Relaxed structures: Mg3H2Cl4

Films of Mg3H2Cl4 with (100) faces were cut to different thicknesses. Each has the bulk's composition, and bare surfaces. Indices refer to the conventional cell of the ordered crystal (I4/mmm). The in-plane lattice was held at the bulk's, and all atoms relaxed.

The (100) surface of Mg3H2Cl4 (I4/mmm), 3.6 Å film, relaxed in PBEsol (Quantum ESPRESSO):
9
Lattice="7.2997 0 0 0 7.2613 0 0 0 16.3749" pbc="T T F"
Cl 1.886 0 6.558
Cl 5.414 0 6.558
Mg 0 0 8.187
Mg 3.65 0 8.187
H 0 1.947 8.187
Mg 0 3.631 8.187
H 0 5.314 8.187
Cl 1.886 0 9.817
Cl 5.414 0 9.817

The (100) surface of Mg3H2Cl4 (I4/mmm), 7.3 Å film, relaxed in PBEsol (Quantum ESPRESSO):
18
Lattice="7.2997 0 0 0 7.2613 0 0 0 20.0188" pbc="T T F"
Cl 1.902 0 6.246
Cl 5.397 0 6.246
Mg 0 0 7.738
Mg 3.65 0 7.788
H 0 1.947 7.972
H 0 5.314 7.972
Mg 0 3.631 8.637
Cl 1.978 0 9.591
Cl 5.321 0 9.591
Cl 1.672 3.631 10.428
Cl 5.628 3.631 10.428
Mg 3.65 0 11.382
H 3.65 1.683 12.047
H 3.65 5.578 12.047
Mg 0 3.631 12.231
Mg 3.65 3.631 12.281
Cl 1.748 3.631 13.773
Cl 5.552 3.631 13.773

The (100) surface of Mg3H2Cl4 (I4/mmm), 10.9 Å film, relaxed in PBEsol (Quantum ESPRESSO):
27
Lattice="7.2997 0 0 0 7.2613 0 0 0 23.6627" pbc="T T F"
Cl 1.949 0 6.468
Cl 5.351 0 6.468
Mg 0 0 7.901
H 0 1.926 7.9
H 0 5.335 7.9
Mg 3.65 0 8.082
Mg 0 3.631 8.359
Cl 1.948 0 9.83
Cl 5.352 0 9.83
Cl 1.694 3.631 10.153
Cl 5.606 3.631 10.153
Mg 3.65 0 11.831
H 3.65 1.83 11.831
Mg 0 3.631 11.831
Mg 3.65 3.631 11.831
H 3.65 5.431 11.831
Cl 1.694 3.631 13.51
Cl 5.606 3.631 13.51
Cl 1.948 0 13.833
Cl 5.352 0 13.833
Mg 0 3.631 15.304
Mg 3.65 0 15.581
Mg 0 0 15.762
H 0 1.926 15.763
H 0 5.335 15.763
Cl 1.949 0 17.195
Cl 5.351 0 17.195

The (100) surface of Mg3H2Cl4 (I4/mmm), 14.6 Å film, relaxed in PBEsol (Quantum ESPRESSO):
36
Lattice="7.2997 0 0 0 7.2613 0 0 0 27.3066" pbc="T T F"
Cl 1.921 0 6.324
Cl 5.379 0 6.324
Mg 0 0 7.793
Mg 3.65 0 7.897
H 0 1.94 7.922
H 0 5.321 7.922
Mg 0 3.631 8.497
Cl 1.97 0 9.675
Cl 5.33 0 9.675
Cl 1.657 3.631 10.312
Cl 5.643 3.631 10.312
Mg 3.65 0 11.562
H 3.65 1.812 11.819
H 3.65 5.449 11.819
Mg 3.65 3.631 11.99
Mg 0 3.631 12.056
Cl 1.914 0 13.628
Cl 5.386 0 13.628
Cl 1.736 3.631 13.678
Cl 5.564 3.631 13.678
Mg 0 0 15.317
Mg 3.65 0 15.25
H 0 1.818 15.488
H 0 5.443 15.488
Mg 0 3.631 15.745
Cl 1.993 0 16.995
Cl 5.306 0 16.995
Cl 1.68 3.631 17.632
Cl 5.619 3.631 17.632
Mg 3.65 0 18.81
H 3.65 1.69 19.385
Mg 0 3.631 19.41
H 3.65 5.571 19.385
Mg 3.65 3.631 19.513
Cl 1.729 3.631 20.982
Cl 5.571 3.631 20.982
